Relaxed point defects in IAgCaSrO6 (P21)

Each is one defect in a periodic cell, named by the atoms that it adds and removes. Nearby atoms may have rearranged, and its site needn't be the most stable one. Unless it was free, the lattice is the bulk crystal's, which may come from another functional.

One I vacancy (Ag8Ca8I7O48Sr8, charge -2, atomic moments summing to 2.7 μB), loosely relaxed in r2SCAN:
79
Lattice="-11.3413 0 -0.1718 -5.5743 6.0198 7.9792 5.5743 6.0198 -7.9792" pbc="T T T"
Ag -4.415 6.097 -6.316
Ag 1.435 5.931 -5.866
O -6.426 7.336 -5.748
O -0.565 7.411 -5.577
O -7.751 3.418 -4.482
O -1.798 3.272 -4.329
O -4.142 5.921 -4.261
Sr -1.72 5.741 -3.972
Sr 1.243 8.639 -4.048
Sr -4.286 3.067 -3.896
Sr -6.8 5.683 -3.935
Sr -4.404 8.386 -3.783
O 2.069 6.346 -3.644
O 0.542 4.448 -2.601
O -0.239 6.986 -2.425
O -6.12 7.377 -2.354
O -5.687 4.247 -2.112
Ag -7.342 9.028 -2.09
Ag -7.296 2.94 -2.04
Ag -1.275 3.003 -1.986
O -2.625 4.579 -1.854
I 1.314 6.032 -1.926
Ag -1.34 9.205 -1.905
O -3.03 8.016 -1.663
O -8.473 5.071 -1.587
O -8.512 10.95 -1.586
O -9.06 1.537 -1.497
O -3.487 1.663 -1.534
O -9.293 7.68 -1.523
Ca -6.523 6.15 -0.477
O -10.806 5.62 -0.432
Ca -2.009 6.353 -0.378
O -10.738 11.713 -0.418
Ca -4.15 3.607 -0.285
O -4.761 11.69 -0.208
Ca -7.072 0.341 -0.07
Ca -4.171 9.299 -0.091
Ca -1.679 0.424 0.033
Ca -9.81 3.482 0.031
Ca -9.803 9.394 0.021
O -6.369 2.656 0.125
O -4.337 5.879 0.081
O -6.505 8.587 0.053
O -0.684 2.631 0.185
O -0.644 8.547 0.24
O -2.285 10.489 1.195
O -7.965 4.516 1.3
O -7.843 10.604 1.333
O -8.55 1.906 1.388
O -2.081 4.66 1.433
O -2.974 2.147 1.454
Ag -9.929 6.241 1.594
O -2.856 7.954 1.592
O -8.654 8.142 1.646
I -12.68 9.015 1.761
I -6.983 8.975 1.824
I -7.04 2.965 1.86
I -1.354 2.999 1.929
O -5.355 9.901 2.024
Ag -4.089 5.904 2.143
O -11.163 10.103 2.068
O -11.052 3.834 2.185
O -5.545 4.032 2.276
O -6.122 7.373 2.346
O -11.711 7.608 2.527
O -13.295 3.299 3.533
O -7.653 3.2 3.631
Sr -12.369 5.636 3.761
Sr -7.128 5.687 3.845
Sr -4.303 8.675 3.874
O -9.535 6.429 4.158
O -3.469 6.269 4.307
O -5.153 4.497 5.391
O -10.719 4.433 5.492
O -5.691 7.078 5.534
O -11.588 6.918 5.788
I -4.211 6.01 6.029
I -9.906 6.065 5.974
O -8.228 5.217 6.197

One interstitial O atom (Ag8Ca8I8O49Sr8, charge -2), loosely relaxed in r2SCAN:
81
Lattice="-11.3413 0 -0.1718 -5.5743 6.0198 7.9792 5.5743 6.0198 -7.9792" pbc="T T T"
Ag -4.367 6.027 -6.213
Ag 1.504 5.979 -6.025
O -0.398 7.274 -5.646
O -6.205 7.524 -5.574
O -7.797 3.421 -4.517
O -1.999 3.349 -4.352
Sr -4.125 8.837 -4.292
Sr -6.991 5.735 -4.172
Sr -1.516 5.769 -4.095
Sr 1.15 8.614 -3.912
O -3.927 6.367 -3.791
O 2.012 6.293 -3.597
O 0.38 4.462 -2.664
O -5.302 4.47 -2.61
O -6.032 7.003 -2.285
O -0.242 6.989 -2.321
Ag -7.157 9.065 -2.184
Ag -7.195 3.044 -2.077
I -4.432 6.044 -2.007
Ag -1.441 3.107 -1.938
I 1.26 5.935 -1.905
Ag -1.437 9.099 -1.831
O -2.847 5.032 -1.721
O -8.577 4.912 -1.553
O -9.126 1.542 -1.527
O -3.477 1.579 -1.492
O -9.207 7.502 -1.406
O -3.495 7.587 -1.437
O -10.876 5.498 -0.444
O -10.722 11.621 -0.426
O -4.991 5.638 -0.269
Ca -7.276 6.528 -0.252
O -4.986 11.639 -0.294
Ca -7.248 0.379 -0.162
Ca -1.571 0.421 -0.19
Ca -1.68 6.386 -0.155
Ca -9.769 9.448 -0.062
O -6.254 2.49 -0.029
Ca -4.127 3.363 -0.024
Ca -4.171 9.421 -0.044
Ca -9.765 3.331 0.066
O -6.389 8.695 0.092
O -0.64 2.588 0.2
O -0.633 8.553 0.248
O -2.288 4.502 1.224
O -2.23 10.566 1.208
O -7.892 10.613 1.299
O -8.596 1.7 1.419
O -2.824 1.869 1.409
O -7.403 5.15 1.483
O -2.889 8.001 1.501
O -8.554 8.085 1.473
Ag -10.21 6.384 1.623
I -6.8 2.87 1.822
O -8.806 4.689 1.756
I -1.385 2.974 1.903
I -6.984 9.05 1.851
I -1.372 9.042 1.918
Ag -4.279 5.95 1.982
O -5.092 3.772 2.088
O -11.258 4.049 2.146
O -11.149 10.042 2.114
O -5.418 10.05 2.158
O -11.865 7.547 2.513
O -6.078 7.529 2.47
O -13.445 3.295 3.451
Sr -12.602 5.608 3.829
O -7.248 3.103 3.897
Sr -7.051 5.62 3.878
Sr -9.942 8.711 3.925
Sr -4.346 8.674 3.964
O -9.402 6.318 4.193
O -3.596 6.332 4.279
O -10.784 4.402 5.361
O -5.13 4.488 5.4
O -11.538 6.963 5.603
O -5.803 7.025 5.641
I -9.958 6.008 5.953
I -4.255 6.011 6.022
O -14.064 4.97 6.294
O -8.38 5.038 6.327

One interstitial O atom (Ag8Ca8I8O49Sr8, charge -1, atomic moments summing to 0.9 μB), loosely relaxed in r2SCAN:
81
Lattice="-11.3413 0 -0.1718 -5.5743 6.0198 7.9792 5.5743 6.0198 -7.9792" pbc="T T T"
Ag -4.343 6.081 -6.227
Ag 1.522 5.951 -5.992
O -0.385 7.253 -5.629
O -6.168 7.542 -5.578
O -7.81 3.437 -4.509
O -1.999 3.315 -4.353
Sr -4.175 8.869 -4.282
Sr -6.982 5.743 -4.18
Sr -1.493 5.726 -4.073
Sr 1.198 8.629 -3.9
O -3.904 6.392 -3.799
O 2.024 6.305 -3.595
O 0.399 4.465 -2.653
O -5.289 4.476 -2.618
O -6.012 7.006 -2.279
O -0.233 7.01 -2.334
Ag -7.166 9.052 -2.18
Ag -7.197 3.048 -2.105
I -4.417 6.044 -2.02
Ag -1.437 3.105 -1.942
I 1.27 5.951 -1.908
Ag -1.46 9.08 -1.872
O -2.835 5.038 -1.73
O -9.109 1.523 -1.501
O -3.454 1.568 -1.497
O -8.571 4.923 -1.545
O -9.194 7.509 -1.406
O -3.487 7.589 -1.438
O -10.876 5.517 -0.451
O -10.709 11.632 -0.397
O -4.975 5.635 -0.276
O -4.944 11.645 -0.28
Ca -7.207 0.347 -0.197
Ca -1.578 0.412 -0.181
Ca -7.255 6.501 -0.227
Ca -1.683 6.388 -0.139
Ca -9.797 9.438 -0.056
O -6.277 2.516 0
Ca -9.791 3.362 0.021
Ca -4.105 3.363 -0.04
Ca -4.179 9.41 -0.03
O -6.414 8.706 0.081
O -0.652 2.594 0.198
O -0.658 8.551 0.254
O -2.315 4.495 1.227
O -2.241 10.568 1.21
O -7.917 10.622 1.304
O -8.523 1.813 1.446
O -2.822 1.869 1.438
O -7.436 4.945 1.459
O -2.908 8.006 1.519
O -8.56 8.075 1.464
Ag -10.234 6.409 1.611
I -6.776 2.83 1.838
O -8.858 4.672 1.757
I -7 9.052 1.842
I -1.381 2.983 1.902
I -1.383 9.048 1.927
Ag -4.252 5.963 1.974
O -5.13 3.777 2.09
O -11.271 4.081 2.135
O -11.158 10.047 2.111
O -5.435 10.038 2.158
O -6.107 7.497 2.418
O -11.884 7.551 2.526
O -13.422 3.293 3.458
O -7.254 3.127 3.781
Sr -12.608 5.621 3.843
Sr -7.046 5.659 3.882
Sr -9.955 8.712 3.917
Sr -4.353 8.665 3.953
O -9.418 6.308 4.185
O -3.617 6.316 4.291
O -10.795 4.406 5.384
O -5.16 4.481 5.427
O -11.532 6.964 5.637
O -5.801 7.03 5.658
I -9.944 6.003 5.955
I -4.262 6.008 6.038
O -14.077 4.955 6.292
O -8.359 5.024 6.293

One interstitial Ag atom (Ag9Ca8I8O48Sr8, charge +1), loosely relaxed in r2SCAN:
81
Lattice="-11.3413 0 -0.1718 -5.5743 6.0198 7.9792 5.5743 6.0198 -7.9792" pbc="T T T"
Ag -4.263 6 -6.154
Ag 1.332 6.081 -6.143
O -6.279 7.41 -5.873
O -0.688 7.548 -5.438
O -7.639 3.359 -4.436
Sr -1.263 5.505 -4.179
Sr -7.119 5.749 -4.177
Sr -4.651 8.673 -4.207
Sr 1.285 8.731 -4.101
O 1.742 6.29 -3.814
O -3.606 6.373 -3.745
Ag -1.989 8.187 -2.944
O -5.278 4.523 -2.738
O 0.529 4.343 -2.449
O -5.818 7.082 -2.448
O -0.341 6.833 -2.234
Ag -1.537 2.994 -2.133
Ag -7.154 3.076 -2.049
I -4.343 5.982 -2.031
I 1.327 5.99 -1.981
Ag -7.166 9.062 -2.016
O -8.362 5.127 -1.91
O -9.192 7.644 -1.691
O -2.862 4.888 -1.615
O -9.085 1.51 -1.512
O -3.512 1.567 -1.44
O -3.388 7.456 -1.282
Ag -0.97 9.826 -1.186
O -10.512 5.639 -0.378
O -10.699 11.584 -0.44
O -5.065 5.575 -0.349
Ca -7.242 6.367 -0.255
Ca -7.241 0.336 -0.229
Ca -9.904 3.347 -0.18
O -4.99 11.602 -0.247
Ca -1.563 0.483 -0.052
Ca -1.502 6.28 -0.121
Ca -4.182 3.386 -0.02
Ca -9.683 9.35 -0.007
Ca -4.058 9.376 0.019
O -6.347 2.523 0.09
O -0.867 2.731 0.076
O -6.268 8.571 0.075
O -0.532 8.397 0.329
O -8.006 4.482 0.971
O -7.871 10.484 1.221
O -8.609 1.926 1.321
O -2.12 10.492 1.265
O -2.343 4.589 1.408
O -8.448 7.878 1.358
O -2.987 2.027 1.537
O -2.807 7.974 1.599
I -7.116 3.01 1.734
Ag -9.84 6.013 1.849
Ag -4.209 6.049 1.829
I -6.936 8.927 1.789
I -12.59 8.958 1.82
I -1.401 3.014 1.856
O -11.172 4.008 1.969
O -11.029 9.986 2.094
O -5.609 4.049 2.159
O -5.416 9.985 2.174
O -6.02 7.419 2.42
O -11.718 7.457 2.524
O -7.917 3.497 3.385
O -13.172 3.199 3.517
O -7.591 9.201 3.544
Sr -12.604 5.635 3.845
Sr -6.997 5.73 3.904
Sr -4.228 8.673 3.939
Sr -9.969 8.679 3.957
O -9.392 6.29 4.219
O -3.589 6.327 4.269
O -5.149 4.528 5.253
O -10.793 4.398 5.413
O -11.542 6.948 5.673
O -5.772 7.048 5.679
I -9.957 5.99 5.992
I -4.235 6.015 6.001
O -14.08 4.942 6.253
O -8.365 5.062 6.388

One interstitial Sr atom (Ag8Ca8I8O48Sr9, charge +2), loosely relaxed in r2SCAN:
81
Lattice="-11.3413 0 -0.1718 -5.5743 6.0198 7.9792 5.5743 6.0198 -7.9792" pbc="T T T"
Ag 1.169 6.223 -6.281
Ag -4.207 5.945 -5.912
O -6.352 7.354 -5.702
O -0.637 7.635 -5.214
Sr -1.342 5.602 -4.095
Sr -7.213 5.669 -4.131
Sr -4.576 8.498 -4.014
Sr 1.328 8.746 -3.892
O 1.679 6.259 -3.803
O -3.681 6.245 -3.695
O -5.357 4.487 -2.677
O 0.312 4.33 -2.595
O -5.902 7.012 -2.375
O -0.375 6.872 -2.171
Ag -1.626 8.929 -2.17
Ag -1.677 2.885 -2.114
I -4.397 5.929 -1.973
I 1.214 5.862 -2.024
O -8.51 4.942 -1.95
Ag -6.928 9.246 -1.898
Ag -7.033 3.11 -1.829
O -8.953 1.675 -1.711
O -9.218 7.459 -1.594
O -2.922 4.83 -1.537
O -2.798 10.896 -1.477
O -3.458 7.445 -1.324
O -3.397 1.373 -0.948
O -10.67 5.347 -0.444
Ca -7.273 6.328 -0.359
O -5.138 11.4 -0.423
O -5.105 5.51 -0.29
Ca -9.833 9.746 -0.243
O -10.363 11.984 -0.201
Ca -7.222 0.347 -0.14
Ca -9.985 3.115 -0.108
Ca -1.631 6.249 -0.14
Ca -1.446 0.304 0.045
Ca -4.089 3.358 0.145
O -6.249 8.465 0.127
O -0.783 8.629 0.139
Ca -4.038 9.357 0.124
O -1.01 2.641 0.232
O -6.23 2.457 0.278
Ag -10.254 7.28 0.529
O -7.975 4.409 0.961
O -7.951 10.33 1.096
O -8.521 1.874 1.443
O -8.288 7.606 1.541
O -2.237 10.532 1.49
O -2.228 4.635 1.579
O -2.811 7.935 1.662
Ag -4.249 6.087 1.768
I -6.927 8.908 1.834
I -12.608 8.976 1.764
O -3.073 2.127 1.874
I -12.745 2.982 1.857
I -7.066 3.011 1.865
O -11.017 9.97 1.942
O -11.071 3.819 2.032
O -5.47 10.071 2.14
O -5.593 4.102 2.303
O -11.624 7.39 2.324
Sr -9.514 5.476 2.545
O -5.895 7.538 2.593
O -7.941 3.61 3.463
O -7.654 9.307 3.515
O -13.013 9.2 3.579
O -13.081 3.305 3.698
Sr -12.766 5.819 3.906
Sr -10.021 8.782 3.922
Sr -4.144 8.778 3.924
Sr -6.606 5.72 4.062
O -3.867 6.256 4.266
O -8.864 6.644 4.52
O -10.591 4.703 4.932
O -11.27 7.123 5.605
O -5.095 4.481 5.814
I -15.527 6.136 5.94
O -5.778 7.088 5.922
I -9.798 6.036 6.039
O -13.943 5.112 6.211

One interstitial Sr atom (Ag8Ca8I8O48Sr9, charge +3, atomic moments summing to 0.9 μB), loosely relaxed in r2SCAN:
81
Lattice="-11.3413 0 -0.1718 -5.5743 6.0198 7.9792 5.5743 6.0198 -7.9792" pbc="T T T"
Ag 1.165 6.222 -6.263
Ag -4.229 5.98 -5.937
O -6.379 7.341 -5.675
O -0.633 7.621 -5.208
Sr -7.188 5.632 -4.112
Sr -1.371 5.609 -4.08
Sr -4.571 8.484 -3.995
Sr 1.301 8.787 -3.915
O -3.724 6.198 -3.714
O 1.737 6.331 -3.714
O 0.325 4.335 -2.586
O -5.374 4.455 -2.632
O -5.912 6.989 -2.357
O -0.359 6.874 -2.15
Ag -1.621 8.952 -2.15
Ag -1.673 2.901 -2.088
I 1.208 5.848 -1.988
I -4.4 5.913 -1.973
O -8.516 4.952 -1.9
Ag -6.941 9.248 -1.932
Ag -7.046 3.089 -1.827
O -8.965 1.729 -1.744
O -2.911 4.819 -1.562
O -2.805 10.889 -1.471
O -9.241 7.45 -1.401
O -3.451 7.441 -1.364
O -3.4 1.373 -0.963
O -10.698 5.365 -0.396
O -5.139 11.405 -0.418
O -5.057 5.519 -0.265
Ca -7.225 6.292 -0.315
Ca -9.821 9.845 -0.268
Ca -7.213 0.353 -0.137
Ca -9.996 3.089 -0.078
Ca -1.666 6.227 -0.137
Ca -1.461 0.318 0.028
Ca -4.095 3.342 0.139
O -6.303 8.482 0.098
O -0.71 8.632 0.095
Ca -4.067 9.345 0.094
O -6.234 2.454 0.283
O -1.018 2.634 0.25
Ag -10.232 7.351 0.491
O -7.982 4.399 0.977
O -7.975 10.338 1.113
O -8.524 1.863 1.45
O -2.244 10.501 1.476
O -2.237 4.627 1.59
O -8.325 7.587 1.559
O -2.737 7.884 1.597
I -12.584 8.978 1.726
Ag -4.227 6.056 1.806
I -6.937 8.92 1.82
O -3.093 2.118 1.881
I -12.763 2.969 1.874
I -7.068 2.999 1.871
O -11.011 9.983 1.93
O -11.09 3.8 2.058
O -5.468 10.068 2.116
O -11.497 7.36 2.21
O -5.602 4.098 2.304
O -5.903 7.521 2.522
Sr -9.526 5.445 2.551
O -7.934 3.59 3.477
O -12.963 9.099 3.549
O -7.625 9.287 3.518
O -13.112 3.312 3.713
Sr -12.753 5.827 3.888
Sr -9.996 8.791 3.94
Sr -4.149 8.781 3.893
Sr -6.625 5.733 4.046
O -3.853 6.287 4.238
O -8.876 6.627 4.512
O -10.602 4.689 4.944
O -11.272 7.119 5.588
O -5.096 4.525 5.801
I -15.529 6.184 5.912
O -5.78 7.129 5.873
I -9.805 6.03 6.037
O -13.948 5.158 6.2
O -15.948 6.037 7.755

One interstitial Ca atom (Ag8Ca9I8O48Sr8, charge +2), loosely relaxed in r2SCAN:
81
Lattice="-11.3413 0 -0.1718 -5.5743 6.0198 7.9792 5.5743 6.0198 -7.9792" pbc="T T T"
Ag -4.241 6.063 -6.125
Ag 1.366 6.093 -6.014
O -6.013 7.46 -5.613
O -0.419 7.551 -5.212
O -7.945 3.567 -4.598
O -1.9 3.25 -4.322
Sr -7.114 5.837 -4.172
Sr -1.335 5.69 -3.985
Sr -4.304 8.697 -4.03
Sr 1.358 8.77 -3.856
O -3.681 6.326 -3.685
O 1.837 6.356 -3.606
O -5.303 4.51 -2.744
O 0.466 4.441 -2.417
O -5.894 7.046 -2.32
O -0.311 6.974 -2.118
Ag -7.15 9.085 -2.117
I -10.047 6.03 -2.013
I -4.378 5.992 -1.984
Ag -1.476 9.105 -1.96
Ag -1.474 3.084 -1.918
O -8.436 5.099 -1.666
O -3.425 1.639 -1.483
O -2.896 4.922 -1.508
O -9.179 7.619 -1.45
O -8.963 1.528 -1.322
O -3.478 7.481 -1.272
Ca -6.732 3.817 -1.173
O -5.19 5.437 -0.34
O -10.615 5.604 -0.264
O -10.672 11.711 -0.349
O -4.827 11.685 -0.255
Ca -7.13 0.285 -0.133
Ca -1.547 0.381 -0.107
Ca -1.557 6.376 -0.068
Ca -7.29 6.642 -0.074
Ca -9.873 9.471 -0.055
Ca -9.799 3.353 0.049
Ca -4.19 9.42 -0.015
O -6.495 8.825 0.05
O -0.655 2.617 0.22
Ca -3.88 3.34 0.194
O -0.705 8.581 0.216
O -6.047 2.381 0.332
O -7.689 4.394 0.978
O -2.319 10.564 1.147
O -7.983 10.67 1.394
O -8.366 1.929 1.533
O -2.171 4.511 1.471
O -2.942 8.008 1.517
O -8.631 8.111 1.484
O -2.734 1.877 1.614
I -12.554 2.939 1.805
Ag -9.924 6.164 1.821
I -7.044 9.097 1.828
I -6.854 2.965 1.948
Ag -4.201 6.069 1.871
I -1.425 9.08 1.876
O -11.019 3.998 2.138
O -11.237 10.102 2.082
O -5.477 10.092 2.115
O -6.167 7.462 2.241
O -5.339 4.042 2.268
O -11.913 7.593 2.511
O -13.141 3.18 3.586
O -7.593 3.496 3.586
Sr -12.459 5.534 3.775
Sr -9.926 8.796 3.812
Sr -4.531 8.735 3.894
Sr -6.962 5.824 3.988
O -9.432 6.384 4.148
O -3.476 6.408 4.384
Ag -13.249 8.156 4.915
O -10.724 4.453 5.444
O -5.149 4.581 5.444
O -11.506 6.993 5.726
O -5.658 7.162 5.691
I -15.538 6.051 5.939
I -9.876 6.056 5.967
O -8.251 5.129 6.213
O -14.063 4.952 6.352

One interstitial I atom (Ag8Ca8I9O48Sr8, charge +7), loosely relaxed in r2SCAN:
81
Lattice="-11.3413 0 -0.1718 -5.5743 6.0198 7.9792 5.5743 6.0198 -7.9792" pbc="T T T"
O 3.472 4.758 -6.299
Ag 1.333 6.125 -6.037
O -0.926 7.258 -5.976
O -5.334 6.651 -5.493
I -4.149 5.257 -5.01
O -2.42 3.602 -4.454
O -7.578 3.446 -4.256
Sr -7.356 5.998 -4.067
Sr -4.325 8.92 -4.095
Sr -1.082 5.785 -4.008
Sr 1.361 8.827 -3.989
O 1.533 6.336 -3.75
O -3.374 6.631 -3.539
O -5.009 4.728 -3.396
O -5.708 7.111 -2.378
O 0.401 4.495 -2.201
O -5.26 10.26 -2.232
Ag -7.269 2.968 -2.136
Ag -1.514 3.037 -2.053
O -0.358 7.094 -2.048
Ag -7.161 9.01 -1.981
Ag -1.509 9.022 -1.983
I -4.228 6.129 -1.864
I 1.263 6.159 -1.875
O -8.473 5.184 -1.802
O -9.114 7.754 -1.759
O -3.362 1.446 -1.661
O -2.879 4.887 -1.572
O -9.085 1.408 -1.222
O -3.361 7.48 -0.999
O -5.169 5.38 -0.458
O -10.735 11.536 -0.435
Ca -7.012 0.198 -0.197
Ca -1.644 0.292 -0.154
Ca -9.826 3.726 -0.244
O -10.485 5.957 -0.221
Ca -7.269 6.408 -0.172
O -4.742 11.712 -0.151
O -6.633 2.674 -0.083
Ca -4.225 3.204 -0.072
Ca -9.883 9.272 -0.094
Ca -1.458 6.456 0.085
Ca -4.25 9.394 0.088
O -0.625 2.56 0.197
O -6.381 8.549 0.211
O -0.873 8.797 0.34
Ag -9.861 0.963 0.639
O -8.077 10.468 1.022
O -2.43 4.555 1.417
O -7.724 4.729 1.387
O -2.729 1.827 1.535
O -8.884 2.475 1.534
O -8.603 7.92 1.481
I -7.019 3.018 1.742
I -1.385 3.116 1.816
O -3.082 8.221 1.798
I -7.137 9.047 1.849
Ag -9.808 5.975 1.902
Ag -4.503 6.092 1.857
O -5.299 3.716 1.972
O -11.193 4.127 2.004
I -1.473 9.062 2.083
O -10.779 9.94 2.139
O -5.674 10.165 2.236
O -11.932 7.48 2.39
O -6.244 7.658 2.724
O -12.963 2.926 3.518
O -7.393 3.207 3.57
Sr -12.645 5.6 3.924
Sr -7.046 5.694 3.936
Sr -10.068 8.277 3.99
Sr -4.372 8.837 3.997
O -9.51 5.867 4.155
O -3.625 6.45 4.27
O -5.263 4.518 5.339
O -11.452 6.853 5.699
O -5.747 7.099 5.729
I -4.286 5.961 5.934
I -9.889 5.836 6.013
O -14.116 4.919 6.1
O -8.297 4.874 6.334

One interstitial I atom (Ag8Ca8I9O48Sr8, charge +5), loosely relaxed in r2SCAN:
81
Lattice="-11.3413 0 -0.1718 -5.5743 6.0198 7.9792 5.5743 6.0198 -7.9792" pbc="T T T"
Ag 1.385 6.079 -6.02
O -0.759 7.297 -5.908
O -5.685 6.784 -5.241
I -4.393 5.505 -5.074
O -2.172 3.452 -4.414
O -7.683 3.505 -4.332
Sr -4.201 9.035 -4.06
Sr -1.157 5.719 -4.045
Sr 1.221 8.746 -4.011
Sr -7.491 5.969 -3.882
O 1.441 6.277 -3.677
O -3.47 6.699 -3.606
O -5.11 4.801 -3.325
O -5.815 7.145 -2.318
Ag -7.237 2.985 -2.187
O 0.363 4.406 -2.206
Ag -1.475 3.021 -1.965
O -0.472 6.981 -2.025
Ag -7.22 9.048 -2.017
I -4.325 6.131 -1.908
Ag -1.409 9.072 -1.881
I 1.154 6.082 -1.804
O -2.928 4.928 -1.659
O -8.553 5.146 -1.694
O -9.228 7.68 -1.674
O -3.315 1.511 -1.64
O -9.15 1.519 -1.495
O -3.441 7.497 -1.065
O -5.205 5.353 -0.485
O -10.677 11.515 -0.463
Ca -6.941 0.215 -0.23
Ca -1.562 0.283 -0.168
Ca -9.784 3.594 -0.193
O -10.645 5.796 -0.18
O -4.703 11.745 -0.193
O -6.615 2.642 -0.061
Ca -4.207 3.206 -0.076
Ca -7.277 6.429 -0.113
Ca -9.833 9.333 -0.079
Ca -1.585 6.426 0.036
O -6.403 8.622 0.129
Ca -4.216 9.421 0.106
O -0.579 2.507 0.274
O -0.771 8.68 0.365
Ag -9.573 0.785 0.677
O -8.001 10.531 1.122
O -2.387 4.492 1.319
O -7.738 4.703 1.388
O -2.723 1.781 1.548
O -8.591 7.966 1.476
O -2.212 10.656 1.475
O -8.776 2.394 1.633
O -3.009 8.085 1.738
I -6.97 3.02 1.756
Ag -4.43 6.044 1.818
I -7.074 9.048 1.838
I -1.384 3.069 1.868
O -5.258 3.775 1.94
Ag -9.878 6.027 1.89
O -11.202 4.078 2.109
I -1.463 9.044 2.058
O -10.927 10.051 2.121
O -5.546 10.11 2.187
O -11.868 7.558 2.525
O -6.148 7.561 2.519
O -13.137 3.016 3.545
O -7.259 3.24 3.597
Sr -12.636 5.64 3.947
Sr -6.967 5.7 3.896
Sr -9.949 8.419 3.972
Sr -4.379 8.753 4.009
O -9.427 5.992 4.126
O -3.66 6.364 4.199
O -5.174 4.484 5.345
O -10.858 4.368 5.655
O -11.387 6.963 5.674
O -5.803 7.022 5.687
I -4.255 5.987 5.928
I -9.847 5.914 5.978
O -14.027 5.009 6.135
O -8.284 4.912 6.268

One interstitial I atom (Ag8Ca8I9O48Sr8, charge +4, atomic moments summing to 0.9 μB), loosely relaxed in r2SCAN:
81
Lattice="-11.3413 0 -0.1718 -5.5743 6.0198 7.9792 5.5743 6.0198 -7.9792" pbc="T T T"
Ag 1.397 6.074 -6.022
O -0.797 7.292 -5.929
O -5.643 6.743 -5.226
I -4.355 5.462 -5.044
O -2.205 3.47 -4.429
O -7.665 3.526 -4.329
Sr -1.135 5.731 -4.055
Sr -4.235 9.016 -4.099
Sr 1.26 8.764 -4.041
Sr -7.481 6 -3.882
O 1.451 6.3 -3.689
O -3.448 6.684 -3.587
O -5.086 4.774 -3.32
O -5.79 7.132 -2.301
O -5.259 10.348 -2.323
Ag -7.246 2.999 -2.178
O 0.373 4.423 -2.235
Ag -1.493 3.03 -2.006
O -0.475 6.981 -2.03
Ag -7.211 9.048 -2.003
I -4.297 6.127 -1.88
Ag -1.416 9.065 -1.889
I 1.161 6.095 -1.819
O -8.545 5.156 -1.71
O -9.225 7.689 -1.677
O -3.349 1.501 -1.64
O -2.908 4.917 -1.634
O -9.179 1.537 -1.513
O -3.411 7.487 -1.035
O -10.713 11.522 -0.472
O -5.178 5.362 -0.45
Ca -6.965 0.242 -0.245
Ca -1.583 0.353 -0.173
Ca -9.855 3.599 -0.191
O -10.628 5.812 -0.199
O -4.742 11.725 -0.193
O -6.601 2.655 -0.069
Ca -7.274 6.42 -0.123
Ca -9.834 9.349 -0.099
Ca -4.15 3.201 -0.016
Ca -1.557 6.382 0.076
O -6.374 8.601 0.14
Ca -4.197 9.428 0.103
O -0.631 2.579 0.152
O -0.765 8.667 0.37
Ag -9.605 0.779 0.684
O -7.983 10.522 1.097
O -2.353 4.474 1.376
O -7.737 4.714 1.384
O -2.828 1.818 1.484
O -8.583 7.965 1.454
O -2.177 10.668 1.473
O -8.791 2.406 1.596
I -6.987 3.022 1.744
Ag -4.404 6.037 1.839
O -3.01 8.11 1.755
I -7.07 9.044 1.834
I -1.343 3.013 1.897
Ag -9.859 6.045 1.885
O -5.286 3.785 1.956
O -11.172 4.156 2.116
I -1.45 9.05 2.061
O -10.888 10.02 2.125
O -5.546 10.105 2.204
O -11.88 7.551 2.53
O -6.162 7.564 2.547
O -13.207 3.07 3.634
O -7.298 3.227 3.585
Sr -12.647 5.585 3.91
Sr -6.971 5.672 3.891
Sr -9.969 8.385 3.991
Sr -4.364 8.748 4.02
O -9.416 5.973 4.143
O -3.66 6.359 4.195
O -5.175 4.478 5.337
O -11.41 6.922 5.658
O -5.815 7.016 5.653
I -4.269 5.991 5.925
I -9.859 5.893 5.985
O -14.049 5.022 6.159
O -8.284 4.914 6.309

O in place of one Ag atom (Ag7Ca8I8O49Sr8, charge -1), loosely relaxed in r2SCAN:
80
Lattice="-11.3413 0 -0.1718 -5.5743 6.0198 7.9792 5.5743 6.0198 -7.9792" pbc="T T T"
Ag -4.268 6.059 -6.174
Ag 1.385 6.048 -6.079
O -0.588 7.416 -5.62
O -6.21 7.486 -5.611
O -7.791 3.311 -4.4
O -1.955 3.283 -4.416
Sr -7.092 5.718 -4.177
Sr -1.425 5.684 -4.081
Sr -4.332 8.69 -4.095
Sr 1.105 8.645 -3.913
O -3.865 6.246 -3.849
O 1.887 6.251 -3.696
O -5.329 4.42 -2.635
O 0.413 4.407 -2.464
O -6.021 6.954 -2.366
O -0.229 6.978 -2.331
Ag -7.184 3.03 -2.083
I -4.442 5.969 -2.054
Ag -7.09 9.065 -2.124
Ag -1.517 3.053 -1.919
I 1.293 5.987 -1.921
O -8.508 4.985 -1.664
O -2.854 5 -1.703
O -3.549 1.708 -1.578
O -3.579 7.535 -1.554
O -9.119 7.564 -1.556
O -9.059 1.568 -1.489
O -1.555 8.95 -0.79
O -10.711 5.677 -0.358
Ca -1.621 6.661 -0.393
O -5.023 5.584 -0.307
O -10.565 11.661 -0.349
O -4.923 11.705 -0.302
Ca -7.156 0.387 -0.177
Ca -7.226 6.408 -0.197
Ca -3.876 9.449 -0.167
Ca -9.652 9.459 -0.182
Ca -1.455 0.331 -0.096
Ca -9.814 3.422 -0.081
Ca -4.14 3.386 0.03
O -6.374 2.628 0.077
O -6.252 8.632 0.077
O -0.648 2.596 0.205
O -0.535 8.704 0.235
O -7.9 4.571 1.232
O -7.841 10.567 1.215
O -2.285 4.515 1.281
O -2.849 1.907 1.436
O -8.583 2.026 1.426
O -8.492 8.025 1.363
O -2.225 10.609 1.403
O -2.807 7.995 1.505
I -7.007 3.001 1.812
Ag -9.865 6.083 1.779
I -6.92 9.003 1.792
I -1.366 2.985 1.911
Ag -4.165 6.057 1.873
I -12.686 9.057 1.875
O -11.182 4.027 2.15
O -5.423 3.966 2.161
O -5.393 10.02 2.185
O -11.158 10.095 2.222
O -6.097 7.417 2.422
O -11.727 7.546 2.428
O -13.393 3.268 3.482
O -7.553 3.275 3.572
Sr -12.586 5.638 3.782
Sr -9.886 8.736 3.909
Sr -6.952 5.614 4.034
Sr -4.392 8.679 4.008
O -9.365 6.331 4.129
O -3.575 6.363 4.296
O -10.737 4.446 5.377
O -5.041 4.494 5.481
O -11.538 6.972 5.595
O -5.739 7.034 5.717
I -15.516 6.027 5.881
I -9.923 6.068 5.928
O -13.957 5.019 6.278
O -8.331 5.181 6.298
